Relaxed structures from a DFT study of La on Zr's site in a stack of orthorhombic Hf0.5Zr0.5O2 between TiN(111) electrodes with 5.6 more O per nm²

They can include metastable forms and reference structures, such as a clean host or a free molecule. Learned potentials proposed many of the starting structures, and made any amorphous part.

A periodic cell (Hf36LaN60O162Ti80Zr35), relaxed in r2SCAN:
374
Lattice="15.1531 0 0 0 10.5307 0 -0.4786 1.3889 25.1728" pbc="T T T"
Ti 1.715 2.488 0.032
Ti 7.693 2.516 0.016
Ti 4.671 2.559 0.019
Ti 9.174 5.075 0.031
Ti 6.156 5.189 0
Ti 12.282 5.232 0.02
Ti 1.693 7.767 0.045
Ti 4.654 7.832 0.015
Ti 7.727 7.792 0.008
Ti 10.727 7.809 0.021
Ti 9.184 10.335 0.038
Ti 3.172 10.36 0.05
Ti 3.208 5.116 0.073
N 12.245 3.448 1.001
N 1.665 0.762 1.131
N 4.683 0.781 1.123
N 7.693 0.768 1.13
N 10.712 0.763 1.097
N 13.771 0.831 1.052
N 0.18 3.429 1.077
N 6.19 3.424 1.118
N 1.652 6.021 1.119
N 7.696 6.035 1.124
N 10.739 6.008 1.07
N 4.688 6.064 1.143
N 13.777 6.077 1.107
N 0.131 8.695 1.073
N 6.199 8.687 1.11
N 12.265 8.711 1.08
N 3.188 3.39 1.167
N 9.185 3.365 1.164
N 9.215 8.632 1.157
N 3.174 8.653 1.17
Ti 12.272 1.685 2.247
Ti 13.785 4.305 2.24
Ti 9.218 1.644 2.3
Ti 0.12 1.656 2.275
Ti 3.162 1.653 2.307
Ti 6.191 1.664 2.31
Ti 1.661 4.287 2.292
Ti 4.698 4.282 2.332
Ti 7.689 4.271 2.326
Ti 10.72 4.268 2.272
Ti 0.114 6.927 2.287
Ti 3.19 6.933 2.325
Ti 6.192 6.928 2.308
Ti 9.223 6.917 2.299
Ti 12.272 6.944 2.287
Ti 4.686 9.543 2.32
Ti 7.704 9.539 2.326
Ti 1.663 9.558 2.292
Ti 10.727 9.55 2.281
Ti 13.769 9.589 2.258
N 1.645 2.539 3.533
N 10.74 2.534 3.523
N 13.772 2.554 3.498
N 9.215 5.148 3.55
N 0.13 5.178 3.518
N 12.257 5.176 3.506
N 1.644 7.803 3.531
N 10.743 7.796 3.531
N 13.773 7.817 3.511
N 0.13 10.446 3.516
N 12.256 10.452 3.5
N 4.686 2.521 3.568
N 7.705 2.513 3.572
N 6.194 5.15 3.571
N 3.171 5.169 3.554
N 4.69 7.794 3.575
N 7.707 7.779 3.568
N 3.172 10.434 3.553
N 6.192 10.414 3.566
N 9.213 10.415 3.554
Ti 13.766 0.79 4.749
Ti 12.268 3.429 4.746
Ti 12.269 8.689 4.747
Ti 7.692 0.749 4.816
Ti 1.639 0.794 4.777
Ti 4.693 0.768 4.813
Ti 10.734 0.779 4.77
Ti 0.127 3.432 4.752
Ti 3.164 3.414 4.798
Ti 6.201 3.373 4.839
Ti 9.225 3.406 4.799
Ti 4.694 6.031 4.811
Ti 7.695 6.018 4.817
Ti 10.729 6.038 4.774
Ti 13.77 6.048 4.769
Ti 1.643 6.055 4.782
Ti 6.203 8.639 4.837
Ti 0.13 8.691 4.753
Ti 3.159 8.681 4.799
Ti 9.221 8.663 4.794
N 12.258 1.694 5.915
N 1.641 4.31 5.933
N 10.738 4.316 5.936
N 12.261 6.947 5.931
N 1.648 9.583 5.935
N 10.736 9.58 5.926
N 13.761 9.57 5.935
N 6.184 1.607 6.031
N 9.238 1.641 5.969
N 0.129 1.666 5.955
N 3.158 1.682 5.957
N 7.716 4.229 6.043
N 4.667 4.267 5.993
N 13.761 4.302 5.956
N 0.142 6.927 5.955
N 3.165 6.948 5.964
N 6.184 6.871 6.033
N 9.24 6.903 5.968
N 4.666 9.539 5.992
N 7.718 9.497 6.039
Ti 13.763 2.544 7.041
Ti 1.668 2.576 7.035
Ti 10.774 2.581 7.022
Ti 0.143 5.163 7.045
Ti 3.132 5.202 7.044
Ti 12.21 5.196 7.021
Ti 10.774 7.846 7.018
Ti 13.788 7.823 7.029
Ti 1.663 7.855 7.045
Ti 0.137 10.416 7.036
Ti 12.221 10.482 6.998
Ti 7.718 2.417 7.113
Ti 4.648 2.532 7.099
Ti 6.181 5.092 7.105
Ti 9.243 5.18 7.084
Ti 7.725 7.691 7.109
Ti 4.654 7.813 7.096
Ti 6.184 10.36 7.111
Ti 9.25 10.447 7.078
Ti 3.137 10.477 7.055
O 1.567 0.852 8.296
O 10.744 0.854 8.259
O 3.142 3.479 8.29
O 12.297 3.482 8.312
O 1.619 6.092 8.301
O 10.741 6.138 8.271
O 12.281 8.733 8.261
O 3.161 8.767 8.281
O 13.87 0.769 8.389
O 0.023 8.676 8.43
O 4.565 0.643 8.522
O 7.571 0.615 8.51
O 6.34 3.23 8.519
O 9.351 3.255 8.517
O -0.028 3.416 8.5
O 4.554 5.889 8.514
O 7.551 5.87 8.504
O 13.963 6.046 8.492
O 6.357 8.513 8.52
O 9.357 8.505 8.519
Hf 13.359 9.715 9.695
Hf 0.507 1.801 9.803
Hf 13.454 4.427 9.771
Hf 0.48 7.023 9.767
Hf 5.843 1.547 9.911
Hf 8.025 4.183 9.872
Hf 5.849 6.805 9.887
Hf 8.007 9.457 9.856
Hf 10.582 1.957 9.987
Hf 3.297 4.557 10.036
Hf 10.543 7.204 10.009
Hf 3.287 9.812 10.068
O 12.073 5.808 10.593
O 1.893 8.336 10.612
O 12.022 11.091 10.612
O 1.829 3.183 10.687
O 9.238 5.744 10.715
O 1.937 0.675 10.839
O 4.595 3.106 10.787
O 11.996 3.272 10.835
O 4.644 8.379 10.771
O 11.932 8.568 10.804
O 9.288 11.076 10.762
O 7.217 2.577 10.933
O 6.646 5.178 10.896
O 1.897 5.85 10.868
O 7.227 7.808 10.916
O 14.36 8.347 10.885
O 6.689 10.472 10.93
O 14.445 0.633 10.988
O 14.499 3.217 11.125
O 14.563 5.81 11.144
O 4.434 5.908 11.245
O 9.405 8.65 11.213
O 4.447 0.65 11.283
O 9.471 3.312 11.257
Zr 13.028 1.942 12.122
Zr 3.052 2.079 12.132
Zr 10.851 4.706 12.083
Zr 13.002 7.212 12.103
Zr 3.123 7.361 12.108
Zr 10.834 10.022 12.063
Zr 0.881 4.562 12.192
O 10.661 6.817 12.25
La 0.676 9.716 12.275
Zr 8.445 1.702 12.426
Zr 5.464 4.313 12.423
Zr 8.457 7.032 12.425
Zr 5.453 9.597 12.45
O 11.826 3.224 13.399
O 12.416 5.666 13.37
O 2.134 5.818 13.439
O 7.1 5.764 13.419
O 6.95 8.397 13.424
O 11.919 8.518 13.418
O 12.325 10.978 13.396
O 1.656 3.099 13.475
O 6.894 3.122 13.456
O 7.052 11.028 13.457
O 1.859 8.261 13.616
O 2.161 11.186 13.572
O 4.336 2.664 13.713
O 14.336 7.835 13.704
O 4.43 7.931 13.67
O 9.631 10.549 13.698
O 9.68 5.212 13.776
O 14.217 2.477 13.851
O -0.199 5.118 13.948
O 9.232 2.585 14.091
O 4.734 5.243 14.097
O 9.23 7.877 14.137
O 4.739 10.498 14.15
O -0.267 10.455 14.26
Hf 10.928 1.615 14.611
Hf 10.943 6.87 14.567
Hf 5.841 1.642 14.744
Hf 13.265 4.199 14.663
Hf 3.048 4.251 14.662
Hf 8.111 4.255 14.725
Hf 0.766 6.846 14.714
Hf 5.872 6.897 14.722
Hf 8.111 9.544 14.732
Hf 13.211 9.488 14.745
Hf 3.05 9.553 14.735
Hf 0.734 1.626 14.79
O 11.869 2.981 15.901
O 12.207 5.618 15.854
O 11.849 8.23 15.911
O 12.204 10.888 15.932
O 1.778 3.005 16.007
O 6.799 3.018 16.006
O 2.118 5.627 15.975
O 7.158 5.641 15.979
O 6.807 8.288 15.99
O 7.156 10.924 15.993
O 1.725 8.257 16.067
O 2.118 10.888 16.067
O 9.838 1.09 16.383
O 4.137 3.72 16.423
O 14.248 3.704 16.448
O 9.846 6.364 16.35
O 4.802 1.144 16.534
O 9.155 3.748 16.477
O -0.282 6.338 16.45
O 4.802 6.412 16.495
O 4.134 8.983 16.451
O 9.149 9.042 16.503
O 14.211 8.972 16.504
O -0.227 1.123 16.623
Zr 8.205 1.967 17.249
Zr 13.205 1.957 17.24
Zr 10.841 4.609 17.157
Zr 8.229 7.22 17.246
Zr 13.217 7.217 17.213
Zr 10.82 9.868 17.236
Zr 3.125 1.97 17.314
Zr 0.745 4.596 17.268
Zr 5.758 4.611 17.27
Zr 3.133 7.243 17.298
Zr 0.729 9.856 17.319
Zr 5.775 9.874 17.271
O 12.191 5.863 18.429
O 11.829 3.238 18.466
O 7.143 5.918 18.534
O 11.846 8.494 18.477
O 12.194 11.138 18.534
O 7.156 11.167 18.542
O 1.753 3.28 18.597
O 6.811 3.285 18.583
O 2.084 5.901 18.574
O 1.774 8.548 18.634
O 6.798 8.543 18.587
O 2.09 11.181 18.633
O 9.784 5.21 18.875
O 9.199 2.56 18.99
O 14.234 2.552 18.981
O -0.316 5.211 18.976
O 4.716 5.221 18.997
O 9.208 7.841 18.975
O 14.244 7.841 18.966
O 4.158 7.864 19.042
O 4.736 10.484 19.006
O 9.801 10.461 18.974
O 4.151 2.603 19.052
O -0.293 10.445 19.092
Hf 13.161 4.287 19.707
Hf 10.888 6.913 19.724
Hf 0.695 1.682 19.835
Hf 5.821 1.678 19.78
Hf 10.849 1.673 19.775
Hf 8.21 4.318 19.792
Hf 0.704 6.942 19.788
Hf 5.819 6.94 19.784
Hf 13.167 9.532 19.772
Hf 8.173 9.552 19.807
Hf 3.091 4.311 19.852
Hf 3.132 9.578 19.859
O 12.173 5.619 20.944
O 11.832 2.993 21.042
O 11.807 8.259 21.034
O 7.102 5.586 21.082
O 7.11 10.864 21.086
O 12.196 10.94 21.138
O 1.692 2.994 21.188
O 6.758 2.992 21.191
O 2.071 5.64 21.175
O 6.797 8.227 21.207
O 1.676 8.262 21.21
O 2.118 10.884 21.204
O 9.701 6.251 21.288
O 9.219 3.627 21.445
O 14.194 3.654 21.365
O -0.348 6.35 21.421
O 4.733 6.293 21.424
O 9.734 11.53 21.402
O 4.75 11.564 21.431
O 9.208 8.891 21.482
O 14.139 8.975 21.453
O -0.311 11.563 21.545
O 4.114 3.656 21.556
O 4.129 8.889 21.568
Zr 8.194 1.933 22.239
Zr 10.817 9.819 22.228
Zr 3.149 1.933 22.271
Zr 13.263 2.064 22.344
Zr 10.839 4.677 22.291
Zr 3.138 7.129 22.314
Zr 8.215 7.098 22.284
Zr 0.589 9.806 22.274
Zr 0.461 4.697 22.366
Zr 5.691 4.681 22.393
Zr 5.691 9.929 22.403
Zr 13.25 7.242 22.504
O 11.69 6.26 23.316
O 14.04 5.467 23.614
O 11.823 3.182 23.734
O 11.837 8.769 23.721
O -0.303 3.005 23.829
O 9.549 5.296 23.792
O 7.012 5.815 23.759
O -0.272 8.378 23.823
O 7.164 10.998 23.782
O 5.707 3.18 23.905
O 1.427 5.681 23.93
O 4.208 5.7 23.864
O 5.706 8.461 23.926
O 1.207 10.89 23.944
O 4.212 10.948 23.866
O 13.303 11.146 23.882
O 8.642 2.841 24
O 2.718 2.959 23.987
O 8.704 8.177 23.984
O 2.706 8.259 23.981
O 10.206 10.884 23.959
Ti 13.377 3.983 25.081
Ti -0.356 6.602 25.105
Ti 13.295 9.207 25.103
Ti -0.31 11.872 25.145
Ti 11.761 11.857 25.149
Ti 10.167 3.896 25.167
Ti 5.705 11.839 25.162

A periodic cell (Hf36LaN60O162Ti80Zr35), relaxed in r2SCAN:
374
Lattice="15.1531 0 0 0 10.5307 0 -0.4786 1.3889 25.1728" pbc="T T T"
Ti 1.713 2.49 0.033
Ti 7.691 2.518 0.018
Ti 4.669 2.561 0.02
Ti 9.17 5.077 0.032
Ti 6.155 5.191 0
Ti 12.282 5.234 0.019
Ti 1.691 7.77 0.044
Ti 4.652 7.834 0.014
Ti 7.726 7.794 0.008
Ti 10.726 7.813 0.022
Ti 9.183 10.337 0.04
Ti 3.208 5.118 0.071
Ti 3.171 10.363 0.051
N 12.244 3.45 1.003
N 1.665 0.765 1.132
N 4.682 0.783 1.125
N 7.691 0.77 1.132
N 10.711 0.765 1.098
N 13.77 0.834 1.053
N 0.179 3.433 1.077
N 6.189 3.427 1.12
N 1.651 6.024 1.119
N 7.694 6.038 1.126
N 10.738 6.01 1.069
N 4.687 6.067 1.144
N 13.776 6.08 1.11
N 0.13 8.697 1.073
N 6.196 8.689 1.111
N 12.265 8.714 1.08
N 3.187 3.394 1.168
N 9.184 3.368 1.166
N 9.214 8.634 1.159
N 3.173 8.656 1.171
Ti 12.271 1.687 2.249
Ti 13.784 4.308 2.242
Ti 9.217 1.646 2.302
Ti 0.119 1.658 2.276
Ti 3.16 1.657 2.309
Ti 6.19 1.666 2.313
Ti 1.659 4.29 2.294
Ti 4.697 4.285 2.334
Ti 7.688 4.274 2.328
Ti 10.72 4.271 2.273
Ti 0.114 6.93 2.289
Ti 3.188 6.936 2.326
Ti 6.191 6.93 2.31
Ti 9.222 6.919 2.3
Ti 12.271 6.947 2.288
Ti 4.683 9.545 2.323
Ti 7.703 9.541 2.327
Ti 1.663 9.562 2.294
Ti 10.726 9.553 2.283
Ti 13.768 9.592 2.26
N 1.644 2.543 3.534
N 10.739 2.536 3.525
N 13.771 2.557 3.5
N 0.13 5.182 3.52
N 12.257 5.179 3.507
N 1.643 7.806 3.534
N 10.743 7.798 3.533
N 13.772 7.82 3.513
N 0.128 10.449 3.518
N 12.255 10.454 3.503
N 4.684 2.525 3.57
N 7.703 2.516 3.574
N 3.17 5.173 3.556
N 6.192 5.153 3.572
N 9.214 5.151 3.551
N 4.688 7.797 3.577
N 7.705 7.782 3.571
N 3.171 10.438 3.556
N 6.191 10.417 3.568
N 9.211 10.417 3.556
Ti 12.266 3.432 4.748
Ti 1.637 0.798 4.78
Ti 4.691 0.771 4.816
Ti 7.691 0.752 4.819
Ti 10.733 0.781 4.773
Ti 13.765 0.793 4.752
Ti 0.126 3.435 4.753
Ti 3.163 3.419 4.801
Ti 6.199 3.377 4.841
Ti 9.225 3.408 4.8
Ti 4.692 6.036 4.813
Ti 7.693 6.019 4.819
Ti 10.729 6.04 4.777
Ti 1.642 6.059 4.785
Ti 13.77 6.051 4.771
Ti 6.201 8.643 4.84
Ti 0.128 8.694 4.757
Ti 3.158 8.684 4.804
Ti 9.221 8.666 4.796
Ti 12.268 8.693 4.751
N 12.257 1.695 5.922
N 1.641 4.315 5.936
N 10.738 4.319 5.938
N 12.259 6.95 5.933
N 1.648 9.588 5.94
N 10.736 9.583 5.929
N 13.76 9.573 5.941
N 6.183 1.61 6.036
N 9.236 1.642 5.972
N 0.127 1.669 5.956
N 3.155 1.688 5.959
N 7.715 4.232 6.042
N 4.666 4.271 5.996
N 13.76 4.305 5.957
N 0.141 6.931 5.959
N 6.183 6.874 6.035
N 9.239 6.905 5.972
N 3.165 6.954 5.972
N 4.663 9.543 5.993
N 7.717 9.501 6.044
Ti 1.661 2.583 7.038
Ti 10.77 2.584 7.025
Ti 13.765 2.55 7.044
Ti 0.141 5.165 7.048
Ti 3.133 5.206 7.048
Ti 12.211 5.2 7.024
Ti 13.784 7.824 7.035
Ti 10.773 7.851 7.021
Ti 0.136 10.421 7.039
Ti 12.22 10.48 7.006
Ti 7.718 2.427 7.113
Ti 4.645 2.535 7.103
Ti 6.181 5.098 7.108
Ti 9.242 5.182 7.087
Ti 7.723 7.692 7.113
Ti 4.66 7.821 7.101
Ti 1.659 7.86 7.05
Ti 6.177 10.359 7.116
Ti 9.25 10.445 7.082
Ti 3.139 10.487 7.06
O 1.561 0.862 8.285
O 10.742 0.856 8.262
O 3.14 3.484 8.289
O 12.292 3.483 8.31
O 1.619 6.096 8.305
O 10.74 6.141 8.272
O 12.284 8.739 8.27
O 3.162 8.795 8.303
O 13.887 0.774 8.415
O 0.017 8.674 8.436
O 4.558 0.638 8.529
O 7.555 0.619 8.528
O 6.345 3.234 8.525
O 9.349 3.254 8.522
O -0.031 3.414 8.505
O 4.559 5.894 8.517
O 7.559 5.862 8.498
O 13.953 6.043 8.485
O 6.35 8.512 8.514
O 9.358 8.511 8.518
Hf 13.377 9.708 9.711
Hf 0.498 1.775 9.811
Hf 13.453 4.421 9.767
Hf 0.484 7.017 9.776
Hf 5.859 1.541 9.904
Hf 8.02 4.183 9.873
Hf 5.829 6.812 9.903
Hf 8.015 9.454 9.859
Hf 10.583 1.954 9.992
Hf 3.292 4.543 10.046
Hf 10.549 7.203 10.012
Hf 3.288 9.787 10.098
O 12.072 5.806 10.594
O 1.896 8.302 10.603
O 12.026 11.086 10.614
O 1.824 3.166 10.689
O 9.246 5.734 10.711
O 1.933 0.66 10.822
O 4.596 3.11 10.779
O 11.999 3.266 10.835
O 4.678 8.376 10.786
O 11.944 8.561 10.811
O 9.285 11.078 10.766
O 6.652 5.189 10.906
O 1.883 5.824 10.881
O 7.266 7.783 10.879
O 14.378 8.34 10.899
O 7.203 2.584 10.955
O 6.689 10.448 10.956
O 14.461 11.13 11.028
O 14.499 3.202 11.123
O 14.551 5.796 11.133
O 9.416 8.654 11.214
O 4.472 0.684 11.265
O 9.469 3.307 11.26
O 4.424 5.886 11.263
Zr 13.031 1.93 12.124
Zr 3.038 2.067 12.135
Zr 10.854 4.7 12.084
Zr 13.012 7.209 12.103
Zr 10.835 10.018 12.069
Zr 0.86 4.541 12.187
Zr 3.085 7.302 12.182
O 10.651 6.812 12.252
La 0.706 9.655 12.34
Zr 8.451 1.703 12.435
Zr 5.476 4.283 12.414
Zr 8.448 7.008 12.404
O 3.221 9.402 12.392
Zr 5.439 9.637 12.474
O 11.828 3.221 13.398
O 12.416 5.672 13.371
O 7.115 5.757 13.431
O 6.882 8.389 13.399
O 11.922 8.51 13.422
O 7.038 11.024 13.447
O 12.324 10.973 13.405
O 1.656 3.128 13.492
O 6.902 3.113 13.475
O 2.163 5.829 13.453
O 2.113 11.248 13.611
O 4.338 2.631 13.709
O 14.369 7.861 13.691
O 9.621 10.544 13.698
O 14.214 2.481 13.842
O 9.692 5.199 13.782
O 4.323 7.839 13.827
O -0.204 5.124 13.923
O 9.236 2.579 14.1
O 4.764 5.192 14.109
O 9.2 7.866 14.117
O 4.782 10.47 14.216
O -0.263 10.455 14.284
Hf 10.932 1.612 14.618
Hf 10.933 6.872 14.562
Hf 3.065 4.235 14.674
Hf 13.265 4.204 14.659
Hf 8.12 4.252 14.736
Hf 0.801 6.853 14.658
Hf 5.867 6.866 14.739
Hf 3.02 9.526 14.673
Hf 8.089 9.53 14.719
Hf 5.845 1.644 14.767
Hf 0.717 1.654 14.806
Hf 13.211 9.487 14.751
O 11.874 2.983 15.9
O 12.21 5.62 15.851
O 11.854 8.225 15.911
O 1.745 8.267 15.924
O 12.207 10.886 15.938
O 1.785 3.013 16.016
O 6.812 3.011 16.023
O 2.14 5.631 15.968
O 7.163 5.628 15.995
O 6.805 8.278 15.981
O 7.164 10.915 15.991
O 2.125 10.89 16.069
O 9.842 6.363 16.343
O 9.848 1.09 16.391
O 4.149 3.705 16.427
O 14.259 3.705 16.435
O -0.257 6.359 16.445
O 9.164 3.742 16.486
O 4.815 6.396 16.525
O 4.108 8.989 16.465
O 9.15 9.039 16.481
O 14.214 8.977 16.511
O -0.228 1.135 16.642
O 4.82 1.151 16.565
Zr 13.199 1.962 17.247
Zr 10.844 4.614 17.157
Zr 8.227 7.219 17.246
Zr 13.234 7.212 17.209
Zr 10.817 9.86 17.236
Zr 3.121 1.959 17.314
Zr 8.215 1.957 17.26
Zr 0.755 4.61 17.253
Zr 5.765 4.597 17.287
Zr 3.13 7.248 17.257
Zr 0.73 9.874 17.296
Zr 5.758 9.868 17.263
O 12.195 5.864 18.427
O 11.83 3.24 18.466
O 7.149 5.915 18.542
O 11.85 8.495 18.477
O 12.195 11.137 18.536
O 7.157 11.16 18.544
O 1.749 3.273 18.593
O 6.818 3.277 18.596
O 2.097 5.895 18.563
O 1.77 8.533 18.568
O 6.794 8.536 18.578
O 2.094 11.17 18.635
O 9.789 5.213 18.875
O 9.203 2.56 19
O 14.228 2.551 18.988
O -0.313 5.21 18.966
O 4.732 5.203 19.021
O 4.145 7.849 19.035
O 9.213 7.846 18.965
O 14.241 7.836 18.975
O 4.74 10.472 19.019
O 9.797 10.462 18.971
O 4.146 2.594 19.06
O -0.283 10.441 19.088
Hf 13.164 4.29 19.707
Hf 10.893 6.917 19.721
Hf 0.698 1.682 19.83
Hf 5.822 1.674 19.782
Hf 10.853 1.671 19.777
Hf 3.089 4.305 19.848
Hf 8.215 4.32 19.797
Hf 0.709 6.934 19.771
Hf 5.813 6.938 19.779
Hf 13.173 9.532 19.768
Hf 3.121 9.563 19.837
Hf 8.166 9.551 19.8
O 12.176 5.624 20.943
O 11.834 2.997 21.041
O 11.81 8.262 21.033
O 7.105 5.588 21.087
O 7.115 10.865 21.088
O 12.199 10.942 21.138
O 1.692 2.997 21.186
O 6.76 2.994 21.197
O 2.075 5.643 21.169
O 6.798 8.23 21.199
O 1.681 8.269 21.174
O 2.125 10.884 21.199
O 9.702 6.254 21.286
O 14.194 3.659 21.367
O 4.742 6.303 21.434
O -0.341 6.353 21.414
O 9.738 11.532 21.404
O 4.761 11.576 21.445
O 9.221 3.631 21.453
O 9.209 8.893 21.477
O 14.141 8.982 21.456
O -0.306 11.567 21.544
O 4.112 3.662 21.561
O 4.126 8.895 21.558
Zr 8.197 1.935 22.24
Zr 10.818 9.82 22.225
Zr 3.15 1.935 22.27
Zr 13.264 2.066 22.342
Zr 10.843 4.682 22.291
Zr 3.141 7.136 22.303
Zr 8.215 7.103 22.278
Zr 0.596 9.811 22.266
Zr 0.465 4.702 22.361
Zr 5.693 4.68 22.393
Zr 5.689 9.931 22.399
Zr 13.255 7.246 22.502
O 11.692 6.268 23.314
O 14.042 5.471 23.611
O 11.824 3.185 23.734
O 11.837 8.775 23.72
O -0.304 3.008 23.832
O 9.557 5.299 23.796
O 7.015 5.815 23.764
O -0.269 8.381 23.822
O 7.163 11 23.784
O 5.706 3.182 23.91
O 1.426 5.68 23.931
O 4.207 5.703 23.867
O 5.704 8.464 23.925
O 1.206 10.892 23.942
O 4.21 10.949 23.869
O 13.303 11.152 23.884
O 8.64 2.844 24.003
O 2.717 2.959 23.988
O 8.702 8.177 23.983
O 2.703 8.26 23.974
O 10.204 10.885 23.96
Ti 13.377 3.986 25.08
Ti -0.358 6.606 25.104
Ti 13.295 9.205 25.102
Ti -0.311 11.875 25.146
Ti 10.166 3.898 25.168
Ti 5.704 11.841 25.163
Ti 11.76 11.859 25.15
